Relaxed structures: Immm V3B4(110) on Fm-3m TiN(100)

1 cell of V3B4(110) on 3 of TiN(100), with [1-10] along [001]; the film is strained by −0.1% and −3.4% in the plane and +0.8% along its normal. The learned potential PET-MAD placed the film on the substrate, for up to three pairs of terminations. DFT then relaxed up to 6 Å on each side of the interface, with the rest of the substrate held and the rest of the film rigid, and the same atoms of each slab alone.

The interface (20 B, 18 N, 18 Ti and 15 V atoms), relaxed in r2SCAN+rVV10:
71
Lattice="2.9929 2.9929 0 -5.9858 2.9929 0 0 0 35.84" pbc="T T F"
N -5.984 2.993 6.79
N -2.991 2.993 6.79
N 0.001 2.992 6.79
Ti -1.496 1.494 6.973
Ti -4.489 4.487 6.973
Ti -1.496 4.487 6.973
N -1.497 1.495 8.953
Ti -2.995 2.991 8.973
Ti -0.002 2.991 8.973
Ti 2.991 2.991 8.973
N -4.49 4.488 8.953
N -1.497 4.488 8.953
Ti -1.499 1.496 11.054
Ti 1.494 1.496 11.054
N -2.993 2.992 11.083
N 0 2.992 11.083
N 2.992 2.992 11.083
Ti -1.499 4.489 11.054
N -1.496 1.495 13.184
N 1.495 1.498 13.184
Ti -2.993 2.994 13.197
Ti -0.002 2.99 13.187
Ti 2.989 2.992 13.187
N -1.497 4.49 13.157
Ti -1.508 1.496 15.326
N -2.994 2.994 15.342
N -0.001 2.988 15.305
N 2.987 2.993 15.305
Ti -4.49 4.479 15.327
Ti -1.495 4.492 15.259
N -1.483 4.504 17.311
N -1.504 1.473 17.437
N 1.472 1.49 17.439
Ti -2.979 3.007 17.432
Ti -0.063 3.03 17.42
Ti -2.957 5.924 17.423
V -1.373 1.321 19.466
V 1.319 1.621 19.465
B -0.284 3.16 19.64
B -2.828 5.703 19.641
B -3.203 1.613 20.523
B -4.376 2.785 20.525
V -2.302 3.685 20.654
B -1.848 1.687 21.664
V 0.121 2.729 21.677
V 2.727 3.116 21.677
B -4.3 4.14 21.664
V -3.832 2.156 22.717
B -1.742 3.056 22.727
B -2.931 4.245 22.727
V -1.424 1.206 23.808
V 1.204 1.569 23.808
B -0.376 3.146 23.806
B -2.841 5.61 23.807
B -4.466 2.705 24.869
V -2.376 3.609 24.86
B -0.289 4.514 24.869
B -1.915 1.607 25.936
V 0.034 2.655 25.945
V 2.654 3.027 25.945
B -4.38 4.071 25.936
V -3.925 2.061 26.959
B -1.813 2.976 26.999
B -3.011 4.173 26.999
V -1.543 1.101 28.015
V 1.101 1.449 28.016
B -0.46 3.021 28.193
B -2.964 5.525 28.191
V -2.5 3.486 28.964
B -4.526 2.62 29.111
B -0.373 4.454 29.109

The strained slab of Immm V3B4(110) alone (20 B and 15 V atoms), relaxed in r2SCAN+rVV10:
35
Lattice="2.9929 2.9929 0 -5.9858 2.9929 0 0 0 23.04" pbc="T T F"
B -0.285 3.167 6.728
B -2.823 5.705 6.728
V -1.311 1.288 6.795
V 1.283 1.686 6.8
B -3.204 1.61 7.647
B -4.377 2.785 7.646
V -2.293 3.694 7.823
B -1.86 1.684 8.847
B -4.304 4.127 8.848
V 0.117 2.729 8.863
V 2.728 3.11 8.864
V -3.836 2.153 9.898
B -1.75 3.053 9.906
B -2.934 4.238 9.906
V -1.431 1.195 10.988
V 1.191 1.561 10.986
B -0.384 3.136 10.985
B -2.854 5.601 10.987
B -4.477 2.694 12.047
V -2.388 3.599 12.039
B -0.3 4.504 12.048
B -1.927 1.596 13.115
V 0.022 2.645 13.123
V 2.643 3.016 13.124
B -4.392 4.061 13.114
V -3.936 2.05 14.137
B -1.825 2.966 14.177
B -3.022 4.162 14.177
V -1.555 1.091 15.193
V 1.089 1.438 15.194
B -0.472 3.01 15.372
B -2.976 5.514 15.369
V -2.512 3.475 16.143
B -4.538 2.609 16.29
B -0.384 4.443 16.288
